Relaxed structures: I4/mcm Ta2B(001) on F-43m BeTe(110)

2 cells of Ta2B(001) on 3 of BeTe(110), with [010] along [001]; the film is strained by +3.8% and −2.1% in the plane and −0.6% along its normal. The learned potential PET-MAD placed the film on the substrate, for up to three pairs of terminations. DFT then relaxed up to 6 Å on each side of the interface, with the rest of the substrate held and the rest of the film rigid, and the same atoms of each slab alone.

The interface (20 B, 30 Be, 40 Ta and 30 Te atoms), relaxed in r2SCAN+rVV10:
120
Lattice="0 5.6448 0 -11.9745 0 0 0 0 44.8" pbc="T T F"
Te -11.969 1.301 7.144
Te -7.978 1.301 7.144
Te -3.986 1.301 7.144
Be -9.974 2.413 7.785
Be -5.982 2.413 7.785
Be -1.991 2.413 7.785
Be -11.972 0.013 9.226
Be -7.981 0.013 9.226
Be -3.989 0.013 9.226
Te -9.976 4.237 9.308
Te -5.985 4.237 9.308
Te -1.993 4.237 9.308
Te -11.973 1.399 11.273
Te -7.981 1.399 11.273
Te -3.99 1.399 11.273
Be -9.977 2.812 11.299
Be -5.985 2.812 11.299
Be -1.994 2.812 11.299
Be -7.983 0 13.269
Be -3.992 0 13.269
Be 0 0 13.269
Te -9.979 4.234 13.269
Te -5.987 4.234 13.269
Te -1.996 4.234 13.269
Te -7.983 1.411 15.265
Te -3.992 1.411 15.265
Te 0 1.411 15.265
Be -9.979 2.822 15.265
Be -5.987 2.822 15.265
Be -1.996 2.822 15.265
Be -7.983 0 17.261
Be -3.992 0 17.261
Be 0 0 17.261
Te -9.979 4.234 17.261
Te -5.987 4.234 17.261
Te -1.996 4.234 17.261
Te -7.983 1.411 19.256
Te -3.992 1.411 19.256
Te 0 1.411 19.256
Be -9.979 2.822 19.256
Be -5.987 2.822 19.256
Be -1.996 2.822 19.256
Te -5.968 4.247 21.213
Te -9.975 4.263 21.213
Be -7.98 5.622 21.213
Be -3.972 5.635 21.243
Be -0.006 0.009 21.267
Te -1.999 4.231 21.264
Be -5.91 2.625 22.963
Te -7.974 1.384 23.184
Te -0.01 1.543 23.217
Be -2.098 2.819 23.249
Be -9.957 2.865 23.161
Te -3.977 1.241 23.313
Te -10.074 4.5 25.173
Te -5.922 3.469 25.265
Be -7.421 0.608 25.458
Be -11.54 0.875 25.453
Te -2.06 3.942 25.477
Be -5.034 1.138 25.896
Ta -3.048 0.264 27.429
Ta -7.103 2.081 27.436
Ta -1.08 2.076 27.442
Ta -4.016 3.045 27.367
Ta -0.09 4.962 27.379
Ta -9.139 0.229 27.469
Ta -10.185 2.904 27.499
Ta -6.12 5.026 27.462
B -8.122 3.982 28.481
B -5.091 1.21 28.594
B -2.095 3.979 28.691
B -11.086 1.103 28.783
Ta -3.128 2.093 29.836
Ta -0.113 3.038 29.847
Ta -6.136 3.063 29.841
Ta -4.119 4.936 29.806
Ta -7.112 0.211 29.87
Ta -1.12 0.221 29.851
Ta -9.083 2.103 29.871
Ta -10.047 4.872 29.878
B -11.081 1.139 30.942
B -5.113 1.167 31.013
B -2.118 3.978 30.995
B -8.093 3.975 31.134
Ta -3.109 0.222 32.236
Ta -1.116 2.082 32.246
Ta -4.115 3.045 32.25
Ta -9.09 0.23 32.272
Ta -7.097 2.08 32.263
Ta -10.113 3.04 32.265
Ta -6.08 4.91 32.261
Ta -0.109 4.915 32.253
B -11.092 1.154 33.424
B -5.104 1.154 33.424
B -8.096 3.978 33.428
B -2.109 3.978 33.428
Ta -7.088 0.219 34.666
Ta -1.101 0.219 34.666
Ta -9.109 2.093 34.665
Ta -3.121 2.093 34.665
Ta -6.113 3.04 34.666
Ta -0.126 3.04 34.666
Ta -10.082 4.915 34.666
Ta -4.094 4.915 34.666
B -11.089 1.156 35.894
B -5.102 1.156 35.894
B -8.097 3.976 35.89
B -2.11 3.976 35.89
Ta -9.13 0.215 37.091
Ta -3.143 0.215 37.091
Ta -7.062 2.101 37.094
Ta -1.075 2.101 37.094
Ta -10.057 3.035 37.094
Ta -4.07 3.035 37.094
Ta -6.136 4.921 37.09
Ta -0.148 4.921 37.09
B -11.09 1.153 37.721
B -5.103 1.153 37.721
B -8.097 3.98 37.717
B -2.11 3.98 37.717

The strained slab of I4/mcm Ta2B(001) alone (20 B and 40 Ta atoms), relaxed in r2SCAN+rVV10:
60
Lattice="0 5.6448 0 -11.9745 0 0 0 0 24" pbc="T T F"
Ta -9.059 0.207 6.863
Ta -3.071 0.207 6.863
Ta -7.123 2.086 6.863
Ta -1.135 2.086 6.863
Ta -10.116 3.03 6.863
Ta -4.129 3.03 6.863
Ta -6.065 4.908 6.863
Ta -0.077 4.908 6.863
B -11.084 1.147 7.987
B -5.097 1.147 7.987
B -8.09 3.969 7.988
B -2.103 3.969 7.988
Ta -7.076 0.201 9.247
Ta -1.088 0.201 9.247
Ta -9.105 2.092 9.247
Ta -3.118 2.092 9.247
Ta -6.111 3.023 9.247
Ta -0.124 3.023 9.247
Ta -10.069 4.914 9.247
Ta -4.082 4.914 9.247
B -11.084 1.146 10.435
B -5.097 1.146 10.435
B -8.09 3.969 10.432
B -2.103 3.969 10.432
Ta -9.078 0.217 11.66
Ta -3.09 0.217 11.66
Ta -7.103 2.076 11.66
Ta -1.116 2.076 11.66
Ta -10.096 3.04 11.659
Ta -4.109 3.04 11.659
Ta -6.085 4.898 11.66
Ta -0.098 4.898 11.66
B -11.085 1.145 12.83
B -5.097 1.145 12.83
B -8.089 3.969 12.835
B -2.102 3.969 12.835
Ta -7.081 0.21 14.073
Ta -1.094 0.21 14.073
Ta -9.101 2.084 14.072
Ta -3.114 2.084 14.072
Ta -6.106 3.031 14.073
Ta -0.119 3.031 14.073
Ta -10.075 4.906 14.072
Ta -4.087 4.906 14.072
B -11.082 1.147 15.3
B -5.095 1.147 15.3
B -8.09 3.967 15.297
B -2.103 3.967 15.297
Ta -9.123 0.207 16.498
Ta -3.136 0.207 16.498
Ta -7.055 2.092 16.5
Ta -1.068 2.092 16.5
Ta -10.05 3.026 16.5
Ta -4.063 3.026 16.5
Ta -6.129 4.912 16.496
Ta -0.141 4.912 16.496
B -11.083 1.144 17.127
B -5.096 1.144 17.127
B -8.09 3.971 17.124
B -2.103 3.971 17.124

The interface (20 B, 30 Be, 40 Ta and 30 Te atoms), relaxed in r2SCAN+rVV10:
120
Lattice="0 5.6448 0 -11.9745 0 0 0 0 44.8" pbc="T T F"
Te -11.969 1.301 7.071
Te -7.978 1.301 7.071
Te -3.986 1.301 7.071
Be -9.974 2.413 7.712
Be -5.982 2.413 7.712
Be -1.991 2.413 7.712
Be -11.972 0.013 9.152
Be -7.981 0.013 9.152
Be -3.989 0.013 9.152
Te -9.976 4.237 9.235
Te -5.985 4.237 9.235
Te -1.993 4.237 9.235
Te -11.973 1.399 11.2
Te -7.981 1.399 11.2
Te -3.99 1.399 11.2
Be -9.977 2.812 11.226
Be -5.985 2.812 11.226
Be -1.994 2.812 11.226
Be -7.983 0 13.196
Be -3.992 0 13.196
Be 0 0 13.196
Te -9.979 4.234 13.196
Te -5.987 4.234 13.196
Te -1.996 4.234 13.196
Te -7.983 1.411 15.192
Te -3.992 1.411 15.192
Te 0 1.411 15.192
Be -9.979 2.822 15.192
Be -5.987 2.822 15.192
Be -1.996 2.822 15.192
Be -7.983 0 17.188
Be -3.992 0 17.188
Be 0 0 17.188
Te -9.979 4.234 17.188
Te -5.987 4.234 17.188
Te -1.996 4.234 17.188
Te -7.983 1.411 19.183
Te -3.992 1.411 19.183
Te 0 1.411 19.183
Be -9.979 2.822 19.183
Be -5.987 2.822 19.183
Be -1.996 2.822 19.183
Te -6.012 4.238 21.139
Te -2.004 4.265 21.137
Be -4.001 5.619 21.145
Be -11.97 0.021 21.203
Be -8.003 -0.001 21.18
Te -9.972 4.229 21.213
Be -6.021 2.661 22.944
Te -4.016 1.369 23.119
Te -0.007 1.554 23.138
Be -2.072 2.865 23.093
Be -9.904 2.83 23.229
Te -7.973 1.281 23.25
Te -5.785 3.817 25.066
Te -2.068 4.401 25.056
Be -0.628 0.642 25.217
Be -7.432 0.005 25.411
Be -4.375 0.382 25.355
Te -9.877 4.098 25.416
B -6.932 1.274 26.751
B -0.796 1.333 26.867
Ta -2.823 0.361 27.443
Ta -4.893 2.229 27.414
Ta -7.883 3.18 27.37
Ta -11.784 5.062 27.39
Ta -8.893 0.345 27.516
Ta -10.808 2.271 27.494
Ta -1.844 3.146 27.532
Ta -5.827 5.117 27.488
B -6.871 1.306 28.565
B -0.834 1.264 28.628
B -3.862 4.112 28.65
B -9.842 4.109 28.863
Ta -10.874 0.38 29.896
Ta -4.875 0.374 29.884
Ta -8.795 2.205 29.889
Ta -2.847 2.21 29.894
Ta -11.864 3.146 29.893
Ta -5.852 3.162 29.877
Ta -7.816 5.079 29.883
Ta -1.872 5.053 29.899
B -9.84 4.113 30.915
B -3.865 4.113 31.012
B -6.839 1.296 31.184
B -0.871 1.283 31.177
Ta -8.837 0.361 32.297
Ta -2.85 0.361 32.297
Ta -10.847 2.221 32.297
Ta -4.86 2.221 32.297
Ta -7.854 3.182 32.297
Ta -1.866 3.182 32.297
Ta -11.83 5.044 32.296
Ta -5.843 5.044 32.296
B -6.847 1.29 33.442
B -0.86 1.29 33.442
B -9.841 4.112 33.544
B -3.854 4.112 33.544
Ta -10.867 0.355 34.723
Ta -4.88 0.355 34.723
Ta -8.817 2.228 34.723
Ta -2.829 2.228 34.723
Ta -11.824 3.164 34.719
Ta -5.837 3.164 34.719
Ta -7.86 5.064 34.72
Ta -1.872 5.064 34.72
B -9.839 4.113 35.883
B -3.852 4.113 35.883
B -6.85 1.291 35.967
B -0.862 1.291 35.967
Ta -8.828 0.338 37.125
Ta -2.841 0.338 37.125
Ta -10.854 2.241 37.122
Ta -4.867 2.241 37.122
Ta -7.862 3.176 37.118
Ta -1.875 3.176 37.118
Ta -11.824 5.056 37.119
Ta -5.837 5.056 37.119
B -6.851 1.292 37.753
B -0.864 1.292 37.753

The strained slab of I4/mcm Ta2B(001) alone (20 B and 40 Ta atoms), relaxed in r2SCAN+rVV10:
60
Lattice="0 5.6448 0 -11.9745 0 0 0 0 24" pbc="T T F"
B -6.869 1.288 6.52
B -0.882 1.288 6.52
Ta -8.863 0.333 7.19
Ta -2.875 0.333 7.19
Ta -10.863 2.243 7.19
Ta -4.875 2.243 7.19
Ta -7.893 3.177 7.183
Ta -1.906 3.177 7.183
Ta -11.833 5.044 7.183
Ta -5.845 5.044 7.183
B -6.869 1.288 8.309
B -0.882 1.288 8.309
B -9.863 4.11 8.506
B -3.875 4.11 8.506
Ta -10.893 0.376 9.589
Ta -4.906 0.376 9.589
Ta -8.832 2.2 9.589
Ta -2.845 2.2 9.589
Ta -11.88 3.149 9.601
Ta -5.893 3.149 9.601
Ta -7.845 5.072 9.601
Ta -1.858 5.072 9.601
B -9.863 4.111 10.648
B -3.875 4.111 10.648
B -6.869 1.288 10.895
B -0.882 1.288 10.895
Ta -8.857 0.358 12.004
Ta -2.87 0.358 12.004
Ta -10.868 2.218 12.004
Ta -4.881 2.218 12.004
Ta -7.874 3.179 12.004
Ta -1.887 3.179 12.004
Ta -11.851 5.041 12.004
Ta -5.864 5.041 12.004
B -6.867 1.288 13.149
B -0.88 1.288 13.149
B -9.862 4.109 13.251
B -3.875 4.109 13.251
Ta -10.888 0.352 14.431
Ta -4.901 0.352 14.431
Ta -8.837 2.225 14.43
Ta -2.85 2.225 14.43
Ta -11.845 3.161 14.427
Ta -5.857 3.161 14.427
Ta -7.88 5.061 14.427
Ta -1.893 5.061 14.427
B -9.86 4.11 15.59
B -3.873 4.11 15.59
B -6.87 1.288 15.674
B -0.883 1.288 15.674
Ta -8.849 0.335 16.833
Ta -2.861 0.335 16.833
Ta -10.875 2.238 16.829
Ta -4.887 2.238 16.829
Ta -7.883 3.174 16.826
Ta -1.895 3.174 16.826
Ta -11.845 5.053 16.826
Ta -5.857 5.053 16.826
B -6.872 1.289 17.46
B -0.885 1.289 17.46

The interface (20 B, 30 Be, 40 Ta and 30 Te atoms), relaxed in r2SCAN+rVV10:
120
Lattice="0 5.6448 0 -11.9745 0 0 0 0 43.2" pbc="T T F"
Te -11.969 1.301 6.56
Te -7.978 1.301 6.56
Te -3.986 1.301 6.56
Be -9.974 2.413 7.201
Be -5.982 2.413 7.201
Be -1.991 2.413 7.201
Be -11.972 0.013 8.641
Be -7.981 0.013 8.641
Be -3.989 0.013 8.641
Te -9.976 4.237 8.724
Te -5.985 4.237 8.724
Te -1.993 4.237 8.724
Te -11.973 1.399 10.688
Te -7.981 1.399 10.688
Te -3.99 1.399 10.688
Be -9.977 2.812 10.715
Be -5.985 2.812 10.715
Be -1.994 2.812 10.715
Be -7.983 0 12.685
Be -3.992 0 12.685
Be 0 0 12.685
Te -9.979 4.234 12.685
Te -5.987 4.234 12.685
Te -1.996 4.234 12.685
Te -7.983 1.411 14.681
Te -3.992 1.411 14.681
Te 0 1.411 14.681
Be -9.979 2.822 14.681
Be -5.987 2.822 14.681
Be -1.996 2.822 14.681
Be -7.983 0 16.676
Be -3.992 0 16.676
Be 0 0 16.676
Te -9.979 4.234 16.676
Te -5.987 4.234 16.676
Te -1.996 4.234 16.676
Te -7.983 1.411 18.672
Te -3.992 1.411 18.672
Te 0 1.411 18.672
Be -9.979 2.822 18.672
Be -5.987 2.822 18.672
Be -1.996 2.822 18.672
Te -6.016 4.238 20.615
Te -1.99 4.265 20.633
Be -3.996 5.628 20.643
Be -11.972 0.017 20.684
Be -7.999 0.001 20.692
Te -9.974 4.22 20.683
Be -6.076 2.683 22.462
Te -3.994 1.479 22.557
Be -9.91 2.71 22.615
Be -2.044 2.902 22.619
Te -0.033 1.499 22.658
Te -7.978 1.251 22.796
Te -5.727 4.049 24.363
Te -2.111 4.653 24.493
Te -10.195 4.151 24.586
Be -11.934 0.257 24.72
Be -4.325 0.384 24.688
Be -7.752 5.401 25.014
B -5.33 0.698 26.347
B -2.364 3.422 26.336
B -11.329 0.768 26.431
B -8.305 3.482 26.485
Ta -4.358 2.569 26.94
Ta -0.368 4.473 26.928
Ta -7.324 1.618 27.047
Ta -10.294 2.591 27.036
Ta -1.335 1.621 27.093
Ta -6.382 4.459 27.061
Ta -9.33 5.417 27.059
Ta -3.349 5.412 27.062
B -11.332 0.688 28.215
B -5.291 0.704 28.177
B -2.33 3.55 28.187
B -8.332 3.538 28.34
Ta -9.345 1.64 29.477
Ta -3.345 1.672 29.45
Ta -6.311 2.572 29.463
Ta -0.354 2.591 29.452
Ta -10.329 4.472 29.48
Ta -4.33 4.479 29.454
Ta -7.301 5.44 29.483
Ta -1.329 5.417 29.46
B -8.318 3.534 30.623
B -11.328 0.714 30.725
B -5.317 0.71 30.725
B -2.338 3.538 30.694
Ta -7.318 1.643 31.882
Ta -1.33 1.643 31.882
Ta -10.311 2.605 31.882
Ta -4.324 2.605 31.882
Ta -6.335 4.465 31.882
Ta -0.347 4.465 31.882
Ta -9.328 5.426 31.882
Ta -3.341 5.426 31.882
B -11.316 0.711 33.08
B -5.328 0.711 33.08
B -8.322 3.534 33.086
B -2.334 3.534 33.086
Ta -9.348 1.663 34.303
Ta -3.361 1.663 34.303
Ta -6.354 2.583 34.303
Ta -0.367 2.583 34.303
Ta -10.292 4.486 34.304
Ta -4.305 4.486 34.304
Ta -7.297 5.407 34.303
Ta -1.309 5.407 34.303
B -11.312 0.711 35.532
B -5.325 0.711 35.532
B -8.323 3.533 35.526
B -2.336 3.533 35.526
Ta -7.349 1.664 36.664
Ta -1.362 1.664 36.664
Ta -10.341 2.584 36.663
Ta -4.354 2.584 36.663
Ta -6.305 4.486 36.661
Ta -0.318 4.486 36.661
Ta -9.296 5.408 36.663
Ta -3.309 5.408 36.663

The strained slab of I4/mcm Ta2B(001) alone (20 B and 40 Ta atoms), relaxed in r2SCAN+rVV10:
60
Lattice="0 5.6448 0 -11.9745 0 0 0 0 24" pbc="T T F"
B -11.325 0.696 6.878
B -5.338 0.696 6.878
B -8.332 3.518 6.879
B -2.345 3.518 6.879
Ta -7.317 1.63 7.524
Ta -1.33 1.63 7.524
Ta -10.311 2.585 7.524
Ta -4.323 2.585 7.524
Ta -6.353 4.452 7.524
Ta -0.366 4.452 7.524
Ta -9.347 5.407 7.524
Ta -3.36 5.407 7.524
B -11.326 0.696 8.724
B -5.338 0.696 8.724
B -8.332 3.518 8.727
B -2.345 3.518 8.727
Ta -9.331 1.63 9.941
Ta -3.344 1.63 9.941
Ta -6.336 2.583 9.941
Ta -0.349 2.583 9.941
Ta -10.327 4.454 9.941
Ta -4.34 4.454 9.941
Ta -7.332 5.407 9.941
Ta -1.345 5.407 9.941
B -11.325 0.696 11.161
B -5.338 0.696 11.161
B -8.332 3.518 11.154
B -2.345 3.518 11.154
Ta -7.327 1.627 12.348
Ta -1.34 1.627 12.348
Ta -10.32 2.588 12.349
Ta -4.333 2.588 12.349
Ta -6.344 4.449 12.349
Ta -0.356 4.449 12.349
Ta -9.337 5.41 12.348
Ta -3.35 5.41 12.348
B -11.325 0.695 13.546
B -5.337 0.695 13.546
B -8.331 3.518 13.553
B -2.343 3.518 13.553
Ta -9.357 1.647 14.77
Ta -3.37 1.647 14.77
Ta -6.363 2.567 14.769
Ta -0.376 2.567 14.769
Ta -10.301 4.47 14.771
Ta -4.314 4.47 14.771
Ta -7.306 5.391 14.77
Ta -1.318 5.391 14.77
B -11.321 0.695 15.999
B -5.334 0.695 15.999
B -8.332 3.517 15.992
B -2.345 3.517 15.992
Ta -7.359 1.647 17.13
Ta -1.371 1.647 17.13
Ta -10.35 2.567 17.13
Ta -4.363 2.567 17.13
Ta -6.314 4.47 17.127
Ta -0.327 4.47 17.127
Ta -9.305 5.392 17.13
Ta -3.318 5.392 17.13
